Relaxed structures: Sb(0001) on C-ended W2C(110) (ζ-Fe2N structure)

The metal film is strained to fit the substrate, and the learned potential PET-MAD placed it. DFT then relaxed the substrate's upper half and the film's two nearest planes, with the rest of the film rigid.

The substrate's slab alone (36 C and 72 W atoms), relaxed in r2SCAN+rVV10:
108
Lattice="7.6788 0 0 0 15.5855 0 0 0 33.0631" pbc="T T F"
C 3.2 1.137 5.501
C 7.039 1.46 5.5
C 3.2 6.332 5.501
C 7.039 6.655 5.5
C 3.2 11.527 5.501
C 7.039 11.85 5.5
W 5.256 0.473 5.756
W 1.415 2.124 5.757
W 5.256 5.669 5.756
W 1.415 7.319 5.757
W 5.256 10.864 5.756
W 1.415 12.514 5.757
W 6.268 3.07 6.526
W 2.428 4.724 6.526
W 6.268 8.265 6.526
W 2.428 9.919 6.526
W 6.268 13.46 6.526
W 2.428 15.114 6.526
W 0.01 0.428 7.279
W 3.85 2.17 7.279
W 0.01 5.623 7.279
W 3.85 7.365 7.279
W 0.01 10.818 7.279
W 3.85 12.56 7.279
W 1.103 2.923 8.242
W 4.942 4.869 8.243
W 1.103 8.118 8.242
W 4.942 10.064 8.243
W 1.103 13.314 8.242
W 4.942 15.259 8.243
C 3.019 3.883 8.284
C 6.859 3.91 8.284
C 3.019 9.078 8.284
C 6.859 9.105 8.284
C 3.019 14.273 8.284
C 6.859 14.3 8.284
W 2.243 0.434 9.183
W 6.082 2.163 9.182
W 2.243 5.629 9.183
W 6.082 7.358 9.182
W 2.243 10.824 9.183
W 6.082 12.553 9.182
W 3.537 3.019 10.085
W 7.377 4.774 10.085
W 3.537 8.214 10.085
W 7.377 9.969 10.085
W 3.537 13.409 10.085
W 7.377 15.164 10.085
W 4.705 0.443 11.029
C 2.793 1.302 11.03
C 6.633 1.296 11.03
W 0.866 2.155 11.029
W 4.705 5.638 11.029
C 2.793 6.497 11.03
C 6.633 6.491 11.03
W 0.866 7.35 11.029
W 4.705 10.833 11.029
C 2.793 11.692 11.03
C 6.633 11.686 11.03
W 0.866 12.545 11.029
W 5.871 3.003 12.012
C 0.126 3.867 11.958
C 3.965 3.925 11.958
W 2.032 4.79 12.012
W 5.871 8.198 12.012
C 0.126 9.062 11.958
C 3.965 9.12 11.958
W 2.032 9.985 12.012
W 5.871 13.393 12.012
C 0.126 14.257 11.958
C 3.965 14.316 11.958
W 2.032 15.181 12.012
W 7.104 0.421 12.895
W 3.264 2.176 12.895
W 7.104 5.617 12.895
W 3.264 7.371 12.895
W 7.104 10.812 12.895
W 3.264 12.566 12.895
W 0.537 2.966 13.842
W 4.376 4.826 13.842
W 0.537 8.161 13.842
W 4.376 10.021 13.842
W 0.537 13.356 13.842
W 4.376 15.216 13.842
W 1.725 0.466 14.611
W 5.564 2.131 14.611
W 1.725 5.661 14.611
W 5.564 7.326 14.611
W 1.725 10.857 14.611
W 5.564 12.521 14.611
C 3.642 1.305 14.907
C 7.481 1.292 14.906
C 3.642 6.5 14.907
C 7.481 6.487 14.907
C 3.642 11.695 14.907
C 7.481 11.682 14.907
W 3.029 3.175 15.449
W 6.868 4.617 15.449
W 3.029 8.37 15.449
W 6.868 9.812 15.449
W 3.029 13.565 15.449
W 6.868 15.008 15.449
C 4.97 3.808 15.753
C 1.13 3.984 15.753
C 4.97 9.003 15.753
C 1.13 9.179 15.753
C 4.97 14.198 15.753
C 1.13 14.374 15.753

The strained film alone (48 Sb atoms), relaxed in r2SCAN+rVV10:
48
Lattice="7.6788 0 0 0 15.5855 0 0 0 33.0631" pbc="T T F"
Sb 5.036 0.251 17.669
Sb 1.197 2.2 17.669
Sb 5.036 4.148 17.669
Sb 1.197 6.096 17.669
Sb 5.036 8.044 17.669
Sb 1.197 9.992 17.669
Sb 5.036 11.941 17.669
Sb 1.197 13.889 17.669
Sb 2.548 0.251 19.239
Sb 6.387 2.199 19.239
Sb 2.548 4.148 19.239
Sb 6.387 6.096 19.239
Sb 2.548 8.044 19.239
Sb 6.387 9.992 19.239
Sb 2.548 11.94 19.239
Sb 6.387 13.889 19.239
Sb 0.315 0.258 21.756
Sb 4.154 2.206 21.756
Sb 0.315 4.154 21.756
Sb 4.154 6.102 21.756
Sb 0.315 8.05 21.756
Sb 4.154 9.998 21.756
Sb 0.315 11.947 21.756
Sb 4.154 13.895 21.756
Sb 5.434 0.258 23.267
Sb 1.594 2.206 23.267
Sb 5.434 4.154 23.267
Sb 1.594 6.102 23.267
Sb 5.434 8.05 23.267
Sb 1.594 9.998 23.267
Sb 5.434 11.947 23.267
Sb 1.594 13.895 23.267
Sb 2.874 0.258 25.538
Sb 6.714 2.206 25.538
Sb 2.874 4.154 25.538
Sb 6.714 6.102 25.538
Sb 2.874 8.05 25.538
Sb 6.714 9.999 25.538
Sb 2.874 11.947 25.538
Sb 6.714 13.895 25.538
Sb 0.315 0.258 27.048
Sb 4.154 2.206 27.048
Sb 0.315 4.154 27.048
Sb 4.154 6.102 27.048
Sb 0.315 8.05 27.048
Sb 4.154 9.998 27.048
Sb 0.315 11.947 27.048
Sb 4.154 13.895 27.048
